Relaxed point defects in AlGa2N3 (Cmc21)

Each is one defect in a periodic cell, named by the atoms that it adds and removes. Nearby atoms may have rearranged, and its site needn't be the most stable one. Unless it was free, the lattice is the bulk crystal's, which may come from another functional.

Al in place of one N atom (Al13Ga24N35, charge -4), loosely relaxed in r2SCAN:
72
Lattice="9.4686 0 0 0 0 10.2459 4.7343 -8.1965 5.123" pbc="T T T"
N 7.985 -1.006 1.906
N 1.566 -0.921 1.913
N 4.769 -0.856 1.869
Ga 6.321 -1.809 2.519
Al 9.543 -1.811 2.534
Ga 3.179 -1.763 2.555
N 7.947 -4.405 4.246
N 4.735 -4.632 4.414
N 6.299 -1.77 4.448
N 9.513 -1.83 4.401
N 11.069 -4.584 4.494
N 3.223 -1.821 4.521
Al 9.516 -3.62 4.936
Ga 6.345 -3.656 5.036
Al 4.762 -6.373 5.122
Ga 7.899 -6.316 5.069
Ga 3.202 -3.681 5.146
Ga 7.921 -0.951 5.099
Ga 1.596 -0.912 5.123
Al 4.771 -0.947 5.135
Ga 11.019 -6.431 5.168
N 9.65 -3.55 6.805
Al 8.677 -5.185 6.947
N 5.981 -3.439 6.867
N 4.787 -6.333 6.982
N 4.697 -0.833 7.002
N 11.219 -6.521 7.108
N 3.184 -3.695 7.093
N 1.543 -0.956 7.078
N 7.947 -0.953 7.062
Ga 6.662 -7.105 7.588
Al 9.484 -1.901 7.623
Ga 12.812 -7.353 7.673
Al 9.522 -7.279 7.731
Al 4.737 -4.575 7.729
Ga 11.075 -4.631 7.673
Ga 3.171 -1.843 7.675
Ga 6.27 -1.786 7.652
Ga 7.054 -4.679 8.289
N 9.481 -1.905 9.523
N 9.553 -7.401 9.641
N 12.711 -7.316 9.639
N 4.458 -4.636 9.649
N 10.961 -4.552 9.619
N 3.189 -1.795 9.637
N 6.253 -1.787 9.612
N 6.288 -7.279 9.721
Al 4.74 -6.376 10.239
Ga 11.087 -6.404 10.218
Ga 6.15 -3.691 10.205
Ga 7.906 -0.955 10.205
Ga 1.567 -0.886 10.226
Al 4.73 -0.883 10.231
Ga 7.96 -6.448 10.255
N 7.983 -4.538 10.252
Ga 3.049 -3.625 10.3
Al 9.515 -3.623 10.294
N 4.728 -6.325 12.132
N 7.942 -6.452 12.23
N 11.037 -6.408 12.178
N 3.194 -3.635 12.235
N 6.171 -3.627 12.165
N 9.616 -3.547 12.171
Ga 7.901 -4.508 12.514
Ga 6.31 -7.294 12.764
Al 9.481 -7.296 12.782
Ga 12.655 -7.298 12.806
Al 4.716 -4.563 12.793
Ga 11.085 -4.573 12.817
N 9.515 -7.381 14.624
N 6.256 -7.276 14.682
N 12.684 -7.29 14.749

Al in place of one N atom (Al13Ga24N35, charge +3, atomic moments summing to 0.6 μB), loosely relaxed in r2SCAN:
72
Lattice="9.4686 0 0 0 0 10.2459 4.7343 -8.1965 5.123" pbc="T T T"
N 4.689 -0.86 1.882
N 1.51 -0.916 2.015
N 7.929 -0.859 1.972
Ga 6.294 -1.73 2.533
Ga 3.141 -1.806 2.599
Al 9.436 -1.824 2.584
Al 4.626 -6.458 4.153
N 4.802 -4.656 4.539
N 11.012 -4.556 4.539
N 7.922 -4.539 4.541
N 9.453 -1.883 4.47
N 3.187 -1.839 4.549
N 6.251 -1.725 4.487
N 6.288 -7.163 4.616
Ga 8.133 -6.423 4.984
Ga 6.341 -3.492 5.014
Al 4.693 -0.89 5.121
Ga 7.903 -0.927 5.12
Ga 11.07 -6.394 5.151
Ga 3.158 -3.68 5.179
Al 9.486 -3.63 5.15
Ga 1.557 -0.973 5.158
Al 6.14 -5.691 6.092
N 7.862 -6.347 6.98
N 6.195 -3.89 7.019
N 9.457 -3.582 7.034
N 4.716 -0.914 7.011
N 10.926 -6.395 7.082
N 3.166 -3.693 7.122
N 1.522 -0.957 7.118
N 7.876 -1.048 7.069
Al 9.405 -7.305 7.666
Ga 10.999 -4.56 7.708
Ga 6.245 -1.901 7.688
Ga 3.147 -1.844 7.722
Al 9.451 -1.843 7.728
Ga 12.611 -7.176 7.751
Ga 7.959 -4.523 7.751
Ga 6.186 -7.331 7.85
Al 4.567 -4.653 7.866
N 9.405 -7.336 9.554
N 6.257 -1.86 9.634
N 9.464 -1.845 9.614
N 4.705 -4.631 9.719
N 7.922 -4.531 9.671
N 10.98 -4.524 9.654
N 3.158 -1.786 9.671
N 6.23 -7.275 9.773
N 12.635 -7.266 9.761
Ga 10.976 -6.372 10.218
Al 4.729 -0.952 10.248
Ga 7.893 -6.375 10.263
Ga 6.302 -3.667 10.283
Ga 3.105 -3.634 10.294
Al 9.465 -3.616 10.277
Ga 1.546 -0.899 10.316
Ga 7.878 -0.939 10.269
Al 4.683 -6.385 10.385
N 7.948 -6.39 12.226
N 10.946 -6.384 12.163
N 3.164 -3.654 12.243
N 6.286 -3.626 12.239
N 9.458 -3.582 12.164
N 4.7 -6.353 12.393
Ga 12.423 -7.421 12.711
Ga 6.412 -7.341 12.754
Al 9.479 -7.341 12.77
Ga 11.012 -4.555 12.831
Ga 7.908 -4.527 12.805
Al 4.734 -4.45 12.785
N 9.562 -7.411 14.649
N 12.574 -7.344 14.68

Al in place of one N atom (Al13Ga24N35, charge +1, atomic moments summing to 0.6 μB), loosely relaxed in r2SCAN:
72
Lattice="9.4686 0 0 0 0 10.2459 4.7343 -8.1965 5.123" pbc="T T T"
N 1.541 -0.865 1.937
N 4.727 -0.889 1.877
N 7.879 -0.904 1.919
Al 9.457 -1.748 2.5
Ga 3.13 -1.808 2.553
Ga 6.303 -1.832 2.582
N 9.468 -1.723 4.368
N 4.782 -4.614 4.477
N 11.059 -4.54 4.455
N 3.183 -1.808 4.504
N 6.288 -1.826 4.526
N 8.069 -4.533 4.608
Al 9.61 -3.434 4.896
Ga 7.976 -6.634 5.036
Ga 11.085 -6.423 4.997
Al 4.75 -6.374 5.131
Ga 3.213 -3.655 5.113
Al 4.734 -0.937 5.098
Ga 7.88 -0.887 5.112
Ga 6.366 -3.681 5.166
Ga 1.582 -0.906 5.154
Al 9.136 -5.196 6.461
N 9.701 -3.503 6.815
N 4.63 -6.326 7.008
N 10.842 -6.279 7.016
N 4.762 -0.894 6.967
N 6.252 -3.693 7.11
N 3.256 -3.624 7.063
N 1.555 -0.925 7.1
N 7.938 -0.949 7.062
Al 9.386 -7.367 7.672
Ga 12.563 -7.264 7.661
Al 4.71 -4.574 7.694
Ga 11.166 -4.42 7.748
Ga 6.321 -1.85 7.685
Ga 3.193 -1.783 7.679
Al 9.481 -1.845 7.653
Ga 6.255 -7.205 7.772
Ga 7.409 -4.975 8.03
N 9.415 -7.349 9.549
N 12.61 -7.238 9.608
N 4.725 -4.608 9.59
N 6.288 -1.851 9.641
N 9.466 -1.892 9.553
N 3.205 -1.799 9.635
N 10.998 -4.503 9.651
N 6.218 -7.281 9.759
N 7.893 -4.548 9.831
Ga 10.995 -6.371 10.204
Ga 1.566 -0.933 10.228
Al 4.769 -0.947 10.225
Ga 7.895 -0.937 10.212
Al 4.685 -6.363 10.269
Ga 7.863 -6.424 10.335
Ga 6.27 -3.653 10.336
Ga 3.178 -3.637 10.262
Al 9.446 -3.627 10.262
N 11.014 -6.396 12.146
N 4.716 -6.315 12.152
N 3.215 -3.653 12.203
N 9.483 -3.555 12.164
N 7.948 -6.416 12.268
N 6.283 -3.682 12.277
Al 9.511 -7.341 12.732
Ga 11.062 -4.553 12.745
Ga 6.283 -7.278 12.795
Ga 12.635 -7.293 12.778
Al 4.736 -4.569 12.843
Ga 7.936 -4.557 12.836
N 9.602 -7.456 14.565
N 12.703 -7.283 14.735
N 6.272 -7.281 14.75

Al in place of one N atom (Al13Ga24N35, charge +5, atomic moments summing to 0.5 μB), loosely relaxed in r2SCAN:
72
Lattice="9.4686 0 0 0 0 10.2459 4.7343 -8.1965 5.123" pbc="T T T"
N 7.926 -0.917 1.944
N 4.683 -0.849 1.88
N 1.507 -0.945 2.001
Ga 6.263 -1.766 2.517
Al 9.442 -1.858 2.592
Ga 3.153 -1.835 2.598
Al 4.62 -6.46 4.156
N 11.011 -4.559 4.548
N 9.452 -1.897 4.474
N 3.188 -1.836 4.545
N 6.259 -1.676 4.469
N 4.819 -4.658 4.556
N 7.885 -4.562 4.579
N 6.266 -7.157 4.65
Ga 8.112 -6.461 4.95
Ga 6.338 -3.437 4.97
Ga 11.073 -6.392 5.133
Al 4.686 -0.873 5.116
Ga 7.926 -0.924 5.122
Ga 3.156 -3.678 5.168
Al 9.475 -3.65 5.157
Ga 1.554 -0.996 5.172
Al 6.142 -5.613 6.017
N 7.755 -6.349 6.997
N 6.22 -3.877 6.995
N 9.456 -3.607 7.041
N 4.714 -0.911 7.005
N 10.962 -6.394 7.084
N 3.166 -3.692 7.115
N 1.517 -0.961 7.12
N 7.894 -1.03 7.056
Al 9.397 -7.299 7.662
Ga 11.007 -4.545 7.728
Al 9.453 -1.856 7.726
Ga 3.138 -1.817 7.721
Ga 6.264 -1.833 7.684
Ga 12.403 -7.4 7.8
Ga 7.956 -4.511 7.782
Ga 6.366 -7.45 7.904
Al 4.652 -4.35 7.912
N 9.406 -7.316 9.542
N 6.256 -1.864 9.621
N 9.467 -1.855 9.609
N 12.653 -7.242 9.686
N 4.71 -4.612 9.71
N 7.921 -4.529 9.688
N 10.985 -4.518 9.66
N 3.158 -1.786 9.666
N 6.242 -7.275 9.773
Ga 10.97 -6.351 10.228
Al 4.728 -0.956 10.244
Ga 7.884 -0.955 10.234
Ga 7.906 -6.36 10.29
Ga 6.319 -3.657 10.307
Ga 3.094 -3.624 10.312
Al 9.467 -3.617 10.29
Ga 1.542 -0.91 10.301
Al 4.698 -6.368 10.357
N 7.944 -6.395 12.247
N 10.954 -6.392 12.158
N 3.166 -3.667 12.25
N 9.456 -3.604 12.176
N 6.284 -3.639 12.252
N 4.695 -6.356 12.377
Ga 12.429 -7.413 12.716
Ga 6.395 -7.341 12.733
Al 9.481 -7.341 12.77
Ga 11.012 -4.562 12.838
Al 4.731 -4.465 12.781
Ga 7.908 -4.536 12.825
N 9.567 -7.412 14.656
N 12.574 -7.35 14.685

Al in place of one N atom (Al13Ga24N35, charge -1, atomic moments summing to 0.5 μB), loosely relaxed in r2SCAN:
72
Lattice="9.4686 0 0 0 0 10.2459 4.7343 -8.1965 5.123" pbc="T T T"
N 1.477 -1.072 1.942
N 4.79 -0.947 1.891
N 7.928 -0.967 1.964
Ga 6.333 -1.888 2.582
Al 9.436 -1.903 2.576
Ga 3.157 -1.816 2.552
N 7.939 -4.462 4.369
N 4.746 -4.611 4.476
N 11.006 -4.542 4.539
N 9.457 -1.88 4.455
N 3.197 -1.819 4.51
N 6.281 -1.809 4.526
Ga 7.925 -6.402 4.797
Al 4.76 -6.386 5.118
Ga 11.015 -6.406 5.115
Ga 3.173 -3.671 5.143
Ga 6.342 -3.674 5.137
Al 9.45 -3.646 5.125
Al 4.734 -0.951 5.145
Ga 7.904 -0.918 5.133
Ga 1.564 -0.979 5.156
N 4.703 -6.351 7.012
Al 7.873 -6.337 7.008
N 9.541 -3.467 7.003
N 4.71 -0.875 6.999
N 11.049 -6.419 7.079
N 3.203 -3.682 7.093
N 6.235 -3.562 7.089
N 1.57 -0.942 7.082
N 7.934 -0.903 7.089
Ga 12.656 -7.3 7.68
Al 4.761 -4.58 7.678
Ga 11.016 -4.548 7.673
Ga 3.171 -1.831 7.703
Ga 6.282 -1.752 7.696
Al 9.497 -1.765 7.7
Ga 6.161 -7.469 7.824
Al 9.707 -7.478 7.818
Ga 7.937 -4.285 7.814
N 12.66 -7.269 9.632
N 4.731 -4.609 9.57
N 11.008 -4.521 9.631
N 9.474 -1.853 9.578
N 6.273 -1.786 9.644
N 9.529 -7.376 9.664
N 3.205 -1.793 9.659
N 6.197 -7.321 9.778
N 7.931 -4.43 9.775
Ga 7.884 -6.37 10.119
Ga 1.575 -0.883 10.244
Al 4.741 -0.875 10.237
Al 4.697 -6.356 10.271
Ga 11.067 -6.358 10.26
Ga 3.169 -3.645 10.252
Ga 6.265 -3.623 10.261
Al 9.503 -3.596 10.274
Ga 7.904 -0.922 10.251
N 7.929 -6.402 12.131
N 4.693 -6.301 12.139
N 9.493 -3.624 12.137
N 11.028 -6.379 12.188
N 3.197 -3.677 12.211
N 6.239 -3.692 12.195
Ga 6.285 -7.279 12.689
Al 9.48 -7.3 12.695
Ga 7.896 -4.55 12.694
Ga 12.629 -7.262 12.835
Al 4.724 -4.569 12.832
Ga 11.043 -4.549 12.829
N 9.557 -7.387 14.541
N 6.215 -7.296 14.61
N 12.667 -7.264 14.781

Al in place of one N atom (Al13Ga24N35, charge -3, atomic moments summing to 0.6 μB), loosely relaxed in r2SCAN:
72
Lattice="9.4686 0 0 0 0 10.2459 4.7343 -8.1965 5.123" pbc="T T T"
N 1.546 -0.971 1.895
N 7.958 -1.006 1.918
N 4.777 -0.878 1.885
Ga 3.17 -1.775 2.539
Al 9.514 -1.833 2.507
Ga 6.318 -1.803 2.583
N 11.08 -4.559 4.445
N 7.968 -4.411 4.396
N 9.504 -1.813 4.38
N 4.761 -4.624 4.461
N 3.225 -1.823 4.507
N 6.295 -1.783 4.521
Al 9.568 -3.574 4.933
Al 4.742 -6.395 5.115
Ga 7.844 -6.443 5.131
Ga 3.198 -3.676 5.13
Ga 1.6 -0.919 5.112
Al 4.753 -0.924 5.136
Ga 7.928 -0.927 5.113
Ga 10.974 -6.406 5.156
Ga 6.352 -3.661 5.153
Al 8.795 -5.158 6.796
N 9.717 -3.517 6.797
N 4.752 -6.369 6.968
N 6.045 -3.477 7.047
N 4.696 -0.831 6.999
N 11.167 -6.505 7.117
N 3.204 -3.691 7.081
N 1.557 -0.948 7.067
N 7.948 -0.944 7.071
Ga 6.665 -7.138 7.582
Al 9.494 -1.878 7.624
Ga 12.768 -7.356 7.672
Al 9.453 -7.289 7.734
Al 4.714 -4.62 7.675
Ga 11.107 -4.616 7.683
Ga 3.175 -1.838 7.672
Ga 6.27 -1.749 7.688
Ga 7.148 -4.784 8.134
N 9.461 -1.906 9.517
N 9.528 -7.372 9.649
N 12.71 -7.284 9.64
N 4.669 -4.601 9.598
N 10.989 -4.541 9.633
N 3.202 -1.809 9.628
N 6.258 -1.789 9.641
N 6.282 -7.297 9.73
N 7.845 -4.467 9.955
Al 4.763 -6.376 10.237
Ga 7.919 -6.409 10.234
Ga 11.078 -6.408 10.219
Al 9.454 -3.636 10.239
Ga 1.558 -0.922 10.212
Al 4.727 -0.884 10.243
Ga 7.905 -0.935 10.215
Ga 3.131 -3.643 10.26
Ga 6.193 -3.597 10.346
N 4.72 -6.306 12.128
N 9.528 -3.598 12.123
N 7.937 -6.388 12.204
N 11.027 -6.41 12.17
N 3.215 -3.656 12.202
N 6.216 -3.643 12.258
Ga 6.305 -7.287 12.737
Ga 7.899 -4.518 12.722
Al 9.465 -7.285 12.768
Ga 12.646 -7.284 12.808
Al 4.723 -4.568 12.837
Ga 11.075 -4.569 12.765
N 9.49 -7.397 14.605
N 6.214 -7.314 14.646
N 12.647 -7.277 14.749
